Relaxed structures from a DFT study of the Ga vacancy at the Ga core of the 90° Shockley partial in GaAs (F-43m)

They can include metastable forms and reference structures, such as a clean host or a free molecule. Learned potentials proposed many of the starting structures, and made any amorphous part.

The defect in the dipole's cell (As288Ga287, net moment 1 μB), relaxed in r2SCAN:
575
Lattice="19.6274 -19.6999 0.0151 21.968 19.6999 -0.0305 0 0 16.0337" pbc="T T T"
As 20.431 -16.821 0.028
Ga 22.707 -15.974 0.029
As 15.679 -13.54 0.023
As 22.615 -13.521 0.016
Ga 17.997 -12.714 0.021
Ga 24.884 -12.638 0.013
As 10.984 -10.258 0.032
As 17.97 -10.254 0.016
As 24.872 -10.203 0.003
Ga 20.287 -9.431 0.011
As 20.327 -6.973 0.007
Ga 15.714 -6.158 0.006
Ga 29.514 -6.192 0.01
Ga 22.642 -6.142 0
Ga 8.684 -6.009 0.036
As 36.238 -3.794 -0.008
As 29.572 -3.738 -0.003
Ga 3.843 -2.866 0.033
Ga 18.193 -2.878 -0.003
Ga 1.15 0.426 0.038
As 35.447 2.818 0.016
As 14.194 2.869 0.026
As 21.125 2.876 -0.01
As 7.556 3.081 0.008
Ga 16.514 3.666 0.006
Ga 23.463 3.717 -0.012
Ga 37.756 3.702 0.003
As 16.656 6.122 0.005
As 30.599 6.101 0.027
As 23.581 6.174 -0.004
Ga 12.129 6.973 -0.014
Ga 18.96 6.958 -0.003
Ga 25.918 6.993 0.001
Ga 32.937 6.951 0.007
As 12.132 9.404 -0.015
As 19.007 9.414 0.004
As 25.97 9.463 0.003
Ga 14.429 10.202 0.021
Ga 21.311 10.251 -0.002
Ga 28.303 10.302 0.016
As 21.29 12.71 0
As 28.318 12.788 0.008
Ga 16.694 13.466 -0.007
Ga 23.596 13.54 -0.001
As 23.503 15.998 -0.005
Ga 18.862 16.796 -0.008
As 8.731 -3.5 0.051
As 3.5 -0.408 0.075
Ga 7.593 0.697 0.11
Ga 30.59 3.612 0.066
Ga 9.9 3.738 0.074
As 14.41 12.641 0.057
Ga 31.887 -3.014 0.187
Ga 11.187 -2.616 0.154
Ga 13.736 0.43 0.194
As 32.444 -0.625 0.683
As 11.32 -0.192 0.882
As 34.718 -0.615 1.766
As 28.774 -0.47 1.917
Ga 24.317 0.43 1.922
As 16.979 -16.824 2.03
Ga 19.277 -15.985 2.031
As 19.164 -13.533 2.024
As 26.024 -13.435 2.01
Ga 14.469 -12.76 2.028
Ga 21.464 -12.705 2.021
As 14.469 -10.28 2.023
As 21.436 -10.252 2.013
As 28.303 -10.238 1.986
Ga 30.618 -9.502 1.998
Ga 9.815 -9.402 2.038
Ga 16.801 -9.447 2.023
Ga 23.734 -9.412 2.013
As 30.611 -7.077 2
As 16.85 -6.979 2.024
As 23.769 -6.964 2.005
As 9.846 -6.911 2.034
Ga 12.228 -6.202 2.007
Ga 19.182 -6.156 2.013
Ga 26.077 -6.163 1.997
As 12.362 -3.777 1.983
As 5.073 -3.653 2.037
As 19.311 -3.696 2.013
As 26.168 -3.709 1.988
Ga 35.114 -3.032 2.011
Ga 14.72 -2.887 2.017
Ga 21.644 -2.854 1.994
Ga 28.475 -2.927 1.996
Ga 7.411 -2.797 2.038
As 15.138 -0.447 1.997
As 21.958 -0.405 1.974
Ga 17.441 0.409 1.992
Ga 39.282 0.424 1.994
As 10.876 2.767 2.036
As 4.212 2.892 2.022
As 17.674 2.858 1.994
As 24.624 2.876 1.979
Ga 34.151 3.561 2.014
Ga 19.988 3.697 1.99
Ga 27.003 3.667 1.988
Ga 6.427 3.844 2.039
Ga 13.054 3.763 1.997
As 27.083 6.139 1.997
As 34.097 6.065 2.004
As 13.241 6.193 2.003
As 20.109 6.151 1.999
Ga 29.432 6.94 2.036
Ga 8.701 7.036 1.953
Ga 15.541 6.962 2.006
Ga 22.424 6.988 1.999
As 15.573 9.402 2.02
As 22.474 9.446 2.003
As 29.463 9.43 2.018
Ga 17.862 10.235 2.007
Ga 24.793 10.276 2.004
As 17.834 12.684 2.011
As 24.782 12.739 2.004
Ga 20.121 13.52 2.003
Ga 27.104 13.581 2.007
As 20.017 15.975 1.998
Ga 22.298 16.815 1.993
As 21.981 19.273 1.99
Ga 32.899 -6.303 2.103
Ga 4.639 0.45 2.075
As 31.7 2.767 2.12
As 32.862 -3.877 2.213
As 7.059 -0.326 2.201
Ga 31.029 0.384 2.394
As 11.738 -0.458 3.428
Ga 11.219 -2.834 3.925
As 38.082 -0.434 3.937
Ga 27.647 0.397 3.891
Ga 35.687 0.4 3.932
As 14.255 2.871 3.943
Ga 9.86 3.916 3.9
As 20.423 -16.824 4.036
Ga 22.703 -15.981 4.045
As 15.671 -13.556 4.03
As 22.607 -13.532 4.027
Ga 17.99 -12.726 4.026
Ga 24.887 -12.68 4.032
As 10.982 -10.275 4.038
As 17.97 -10.267 4.023
As 24.855 -10.243 4.019
Ga 27.158 -9.466 4.003
Ga 13.32 -9.447 4.043
Ga 20.285 -9.439 4.018
As 13.362 -6.978 4.044
As 20.33 -6.982 4.012
As 27.159 -7.035 4.003
Ga 29.471 -6.331 4.004
Ga 15.702 -6.144 4.037
Ga 22.639 -6.143 4.006
Ga 8.682 -6.017 4.038
As 29.462 -3.918 3.984
As 36.233 -3.76 4.045
As 22.759 -3.69 3.996
As 8.717 -3.506 4.037
Ga 3.808 -2.875 4.026
Ga 18.181 -2.861 4.023
Ga 25.074 -2.87 3.988
As 3.452 -0.419 4.023
As 18.48 -0.412 4.037
As 25.34 -0.418 3.961
Ga 1.124 0.423 4.008
Ga 14.016 0.408 3.958
Ga 20.838 0.424 4
As 28.141 2.825 4.015
As 35.408 2.847 4.008
As 21.127 2.873 3.991
As 7.57 3.082 4.016
Ga 16.552 3.682 3.995
Ga 23.468 3.702 3.987
Ga 37.744 3.686 3.995
As 16.666 6.135 4.006
As 23.584 6.163 3.997
As 9.82 6.318 3.979
Ga 32.936 6.931 4.019
Ga 12.131 7.029 3.997
Ga 18.967 6.964 4.004
Ga 25.92 6.983 4
As 19.007 9.416 4.008
As 12.134 9.452 4.006
As 25.969 9.454 4.004
Ga 14.443 10.199 4.032
Ga 21.308 10.252 4.007
Ga 28.302 10.294 4.015
As 21.28 12.708 4.007
As 28.315 12.78 4.008
Ga 16.691 13.491 4.022
Ga 23.583 13.533 4.003
As 23.477 15.989 3.997
Ga 18.853 16.814 3.994
As 15.82 -3.678 4.057
Ga 30.565 3.609 4.118
As 30.589 6.095 4.067
As 14.427 12.624 4.07
Ga 31.677 -3.047 4.211
Ga 8.037 0.697 4.256
As 31.147 -0.641 4.684
Ga 10.298 0.631 5.153
As 28.858 -0.629 5.746
As 10.919 2.936 5.872
As 16.945 -16.834 6.036
Ga 19.25 -16.001 6.036
As 19.15 -13.545 6.034
As 26.025 -13.473 6.041
Ga 14.507 -12.734 6.044
Ga 21.452 -12.716 6.03
As 14.496 -10.272 6.039
As 21.425 -10.261 6.025
As 28.299 -10.23 6.02
Ga 30.611 -9.479 6.027
Ga 9.82 -9.408 6.041
Ga 16.82 -9.443 6.03
Ga 23.721 -9.421 6.019
As 30.605 -7.054 6.033
As 16.869 -6.983 6.026
As 23.751 -6.976 6.014
As 9.834 -6.912 6.041
Ga 19.196 -6.156 6.019
Ga 26.059 -6.196 6.009
Ga 12.184 -6.08 6.027
As 26.123 -3.751 6
As 5.018 -3.698 6.024
As 19.33 -3.701 6.013
As 12.244 -3.586 6.034
Ga 28.425 -3.032 5.972
Ga 21.658 -2.857 6.006
Ga 35.068 -2.923 6.036
Ga 7.322 -2.806 6.01
As 34.757 -0.465 5.984
As 6.759 -0.388 6.046
As 21.964 -0.41 5.995
Ga 17.294 0.421 6.034
Ga 24.289 0.439 5.982
Ga 39.235 0.41 5.963
As 4.216 2.889 6.027
As 17.672 2.864 6.002
As 24.605 2.884 5.999
Ga 13.21 3.712 5.961
Ga 19.994 3.689 5.997
Ga 26.969 3.693 5.994
Ga 6.465 3.791 6.032
As 20.112 6.148 6.005
As 34.149 6.139 6.024
As 13.249 6.162 5.984
As 27.071 6.156 6.011
Ga 8.686 7.043 5.996
Ga 15.546 6.962 6.013
Ga 22.427 6.976 6.002
Ga 29.418 6.964 6.049
As 15.573 9.403 6.035
As 22.468 9.434 6.008
As 29.457 9.444 6.027
Ga 17.866 10.231 6.014
Ga 24.785 10.255 6.008
As 17.838 12.678 6.019
As 24.76 12.715 6.006
Ga 20.119 13.531 6.009
Ga 27.076 13.544 6.005
As 20.013 15.987 6.003
Ga 22.295 16.823 6
As 21.971 19.281 5.975
Ga 32.901 -6.285 6.082
Ga 14.649 -2.802 6.053
As 14.886 -0.345 6.122
Ga 4.477 0.43 6.055
As 31.891 2.826 6.128
Ga 34.226 3.673 6.053
As 32.859 -3.859 6.151
Ga 32.472 0.43 6.411
As 10.222 -0.391 7.511
Ga 10.824 -2.772 7.924
As 25.488 -0.415 7.926
Ga 27.89 0.412 7.879
Ga 9.865 3.757 7.92
As 20.414 -16.828 8.038
Ga 22.693 -15.986 8.031
As 22.607 -13.531 8.033
Ga 17.992 -12.722 8.043
Ga 24.879 -12.652 8.021
As 17.971 -10.262 8.039
As 24.863 -10.217 8.023
Ga 13.317 -9.433 8.032
Ga 20.285 -9.434 8.031
Ga 27.168 -9.426 8.02
As 13.363 -6.957 8.01
As 20.33 -6.975 8.028
As 27.185 -6.99 8.022
Ga 29.491 -6.221 8.032
Ga 8.603 -6.121 8.043
Ga 15.709 -6.149 8.022
Ga 22.641 -6.138 8.021
As 29.527 -3.782 8.015
As 36.22 -3.766 8.029
As 8.515 -3.658 8.035
As 15.837 -3.69 8.012
As 22.767 -3.681 8.014
Ga 3.817 -2.871 8.037
Ga 18.195 -2.868 8.012
Ga 25.087 -2.857 8.004
As 18.514 -0.422 7.983
As 38.214 -0.436 8.003
Ga 35.88 0.35 8.006
Ga 1.103 0.415 8.039
Ga 7.939 0.424 8.004
Ga 20.839 0.427 7.982
As 35.434 2.808 8.038
As 7.613 2.896 7.995
As 21.125 2.875 8.006
As 28.177 2.853 7.976
As 14.346 3.013 8
Ga 23.461 3.708 8.004
Ga 37.74 3.688 8.03
Ga 16.632 3.76 8.012
As 30.597 6.1 8.048
As 9.84 6.196 7.966
As 16.705 6.191 8.018
As 23.575 6.163 8.013
Ga 32.938 6.944 8.031
Ga 12.136 6.983 7.988
Ga 18.999 6.998 8.012
Ga 25.908 6.973 8.018
As 12.134 9.412 8.002
As 19.022 9.442 8.019
As 25.948 9.436 8.019
Ga 14.431 10.214 8.039
Ga 21.321 10.266 8.013
Ga 28.275 10.256 8.032
As 21.286 12.719 8.013
As 28.255 12.723 8.019
Ga 16.684 13.492 8.017
Ga 23.589 13.54 8.011
As 23.484 15.994 8.005
Ga 18.85 16.805 8.013
As 15.677 -13.552 8.052
As 10.982 -10.262 8.051
As 3.44 -0.421 8.075
Ga 30.587 3.61 8.092
As 14.405 12.652 8.08
Ga 31.814 -3.009 8.182
Ga 13.925 0.627 8.227
As 32.294 -0.657 8.584
Ga 11.67 0.597 9.195
As 12.246 -3.58 9.892
As 34.688 -0.531 9.932
Ga 24.315 0.43 9.941
As 10.943 2.897 9.924
Ga 19.271 -15.994 10.047
As 19.165 -13.54 10.043
As 26.031 -13.475 10.001
Ga 21.462 -12.71 10.035
As 14.466 -10.269 10.046
As 21.435 -10.256 10.032
As 28.309 -10.259 10.01
Ga 30.621 -9.505 10.019
Ga 16.8 -9.442 10.039
Ga 23.729 -9.412 10.026
As 30.614 -7.08 10.02
As 16.848 -6.975 10.037
As 23.764 -6.965 10.024
As 9.837 -6.9 10.042
Ga 19.18 -6.151 10.029
Ga 26.071 -6.163 10.022
Ga 12.189 -6.064 9.978
As 19.313 -3.691 10.025
As 26.16 -3.711 10.014
Ga 28.466 -2.931 10.016
Ga 35.116 -2.928 10.045
Ga 14.692 -2.821 9.995
Ga 21.645 -2.849 10.012
As 28.748 -0.474 9.96
As 15.221 -0.407 10.028
As 21.954 -0.4 9.989
Ga 4.624 0.436 10.045
Ga 17.506 0.414 10.024
Ga 39.299 0.413 10.02
As 4.219 2.882 10.012
As 17.702 2.87 10.016
As 24.622 2.877 10.001
Ga 34.165 3.548 10.048
Ga 20.007 3.704 10.016
Ga 27.003 3.666 10.009
Ga 6.455 3.793 9.95
Ga 13.188 3.808 9.985
As 27.083 6.138 10.017
As 34.098 6.06 10.03
As 13.261 6.228 10.015
As 20.12 6.158 10.018
Ga 8.702 7.009 9.962
Ga 15.567 6.984 10.023
Ga 22.43 6.989 10.018
As 15.579 9.42 10.039
As 22.472 9.447 10.02
As 29.463 9.429 10.037
Ga 17.869 10.248 10.025
Ga 24.789 10.271 10.022
As 17.837 12.695 10.025
As 24.769 12.732 10.02
Ga 20.125 13.528 10.021
Ga 27.087 13.563 10.026
As 20.023 15.978 10.014
Ga 22.305 16.815 10.014
As 22 19.273 10.022
As 16.976 -16.834 10.051
Ga 14.465 -12.755 10.052
Ga 9.819 -9.396 10.057
Ga 32.895 -6.265 10.12
As 5.036 -3.673 10.052
Ga 7.354 -2.807 10.077
As 6.995 -0.349 10.117
As 31.709 2.751 10.136
Ga 29.435 6.938 10.059
As 32.868 -3.837 10.205
Ga 31.022 0.363 10.375
As 11.842 -0.432 11.512
Ga 27.63 0.404 11.92
Ga 35.83 0.397 11.911
As 20.435 -16.827 12.049
Ga 22.715 -15.986 12.037
As 15.682 -13.549 12.045
As 22.613 -13.536 12.038
Ga 17.996 -12.719 12.042
Ga 24.89 -12.684 12.015
As 17.973 -10.261 12.037
As 24.86 -10.247 12.023
Ga 27.164 -9.473 12.017
Ga 13.305 -9.388 12.04
Ga 20.287 -9.435 12.033
As 20.328 -6.979 12.028
As 27.164 -7.04 12.02
As 13.33 -6.892 12.025
Ga 29.474 -6.326 12.02
Ga 15.691 -6.125 12.036
Ga 22.637 -6.14 12.024
As 29.471 -3.914 12.002
As 36.249 -3.759 12.044
As 15.803 -3.662 12.031
As 22.757 -3.687 12.016
Ga 18.174 -2.853 12.026
Ga 25.072 -2.866 12.012
Ga 11.192 -2.789 11.971
As 25.328 -0.414 11.988
As 38.189 -0.434 12.01
Ga 1.167 0.423 12.041
Ga 14.094 0.409 12.017
Ga 20.859 0.427 12.029
As 28.143 2.828 12.036
As 35.435 2.841 12.04
As 14.268 2.872 11.973
As 21.13 2.878 12.022
As 7.516 3.082 12.001
Ga 16.567 3.687 12.015
Ga 23.47 3.707 12.011
Ga 37.753 3.693 12.017
Ga 9.829 3.828 11.971
As 16.671 6.139 12.027
As 9.847 6.247 11.973
As 23.587 6.168 12.018
Ga 32.94 6.941 12.036
Ga 12.148 7.013 12.026
Ga 18.973 6.967 12.021
Ga 25.922 6.989 12.019
As 12.132 9.439 12.028
As 19.011 9.418 12.024
As 25.972 9.461 12.023
Ga 21.312 10.256 12.026
Ga 28.305 10.302 12.033
As 21.287 12.711 12.025
As 28.318 12.79 12.026
Ga 16.695 13.496 12.037
Ga 23.591 13.538 12.026
As 23.493 15.995 12.023
Ga 18.874 16.813 12.02
As 10.982 -10.259 12.058
Ga 8.686 -6.01 12.053
As 8.711 -3.492 12.053
Ga 3.829 -2.871 12.059
As 3.512 -0.409 12.054
As 18.512 -0.409 12.074
Ga 7.941 0.689 12.134
Ga 30.576 3.594 12.131
As 30.596 6.09 12.089
Ga 14.44 10.203 12.051
As 14.426 12.632 12.082
Ga 31.689 -3.038 12.214
As 31.178 -0.635 12.722
Ga 10.274 0.869 12.693
As 28.873 -0.615 13.759
As 34.833 -0.469 13.946
As 19.161 -13.538 14.049
As 26.025 -13.431 14.042
Ga 14.509 -12.717 14.045
Ga 21.462 -12.712 14.043
As 14.491 -10.251 14.029
As 21.43 -10.258 14.039
As 28.313 -10.252 14.025
Ga 30.616 -9.476 14.047
Ga 16.818 -9.432 14.039
Ga 23.727 -9.422 14.028
As 16.86 -6.974 14.029
As 23.757 -6.976 14.027
As 30.613 -7.048 14.047
Ga 19.19 -6.153 14.031
Ga 26.065 -6.189 14.022
As 19.32 -3.698 14.023
As 26.137 -3.745 14.018
Ga 28.44 -3.015 13.985
Ga 21.651 -2.858 14.023
Ga 35.099 -2.932 14.032
Ga 14.669 -2.821 14.049
As 21.967 -0.41 14.027
Ga 24.285 0.445 14.009
Ga 39.323 0.421 13.996
As 4.215 2.896 14.042
As 10.88 2.86 13.988
As 17.651 2.859 14.036
As 24.609 2.889 14.021
Ga 13.181 3.664 13.992
Ga 19.98 3.691 14.026
Ga 26.973 3.703 14.011
Ga 6.432 3.852 14.017
As 13.235 6.125 14.018
As 20.107 6.148 14.027
As 34.153 6.148 14.039
As 27.075 6.167 14.029
Ga 15.533 6.939 14.035
Ga 8.711 7.011 14.003
Ga 22.426 6.981 14.023
As 22.474 9.441 14.027
As 29.465 9.459 14.045
Ga 17.862 10.216 14.03
Ga 24.794 10.269 14.029
As 17.844 12.664 14.028
As 24.782 12.733 14.028
Ga 20.126 13.522 14.03
Ga 27.104 13.569 14.034
As 20.03 15.977 14.025
Ga 22.313 16.82 14.027
As 22.037 19.282 14.018
As 16.969 -16.829 14.056
Ga 19.27 -15.993 14.053
Ga 9.824 -9.384 14.063
As 9.848 -6.88 14.061
Ga 32.91 -6.278 14.098
Ga 12.189 -6.032 14.057
As 5.073 -3.667 14.06
As 12.262 -3.529 14.085
Ga 7.412 -2.818 14.09
As 6.917 -0.366 14.098
Ga 4.551 0.446 14.088
Ga 17.319 0.416 14.072
Ga 34.245 3.683 14.058
Ga 29.423 6.974 14.064
As 15.567 9.386 14.051
As 32.881 -3.846 14.159
As 14.926 -0.375 14.16
As 31.915 2.814 14.152
Ga 32.586 0.428 14.419
As 25.49 -0.414 15.942
Ga 27.888 0.417 15.884
Ga 35.939 0.378 15.925
Ga 13.324 -9.443 16.036
Ga 27.182 -9.417 16.022
As 13.373 -6.978 16.016
As 27.206 -6.974 16.028
As 15.843 -3.702 16.028
As 22.766 -3.684 16.028
Ga 25.086 -2.856 16.016
As 18.516 -0.431 16.021
As 38.246 -0.439 16.006
Ga 20.837 0.427 16.011
As 28.18 2.857 15.989
As 9.836 6.184 15.994
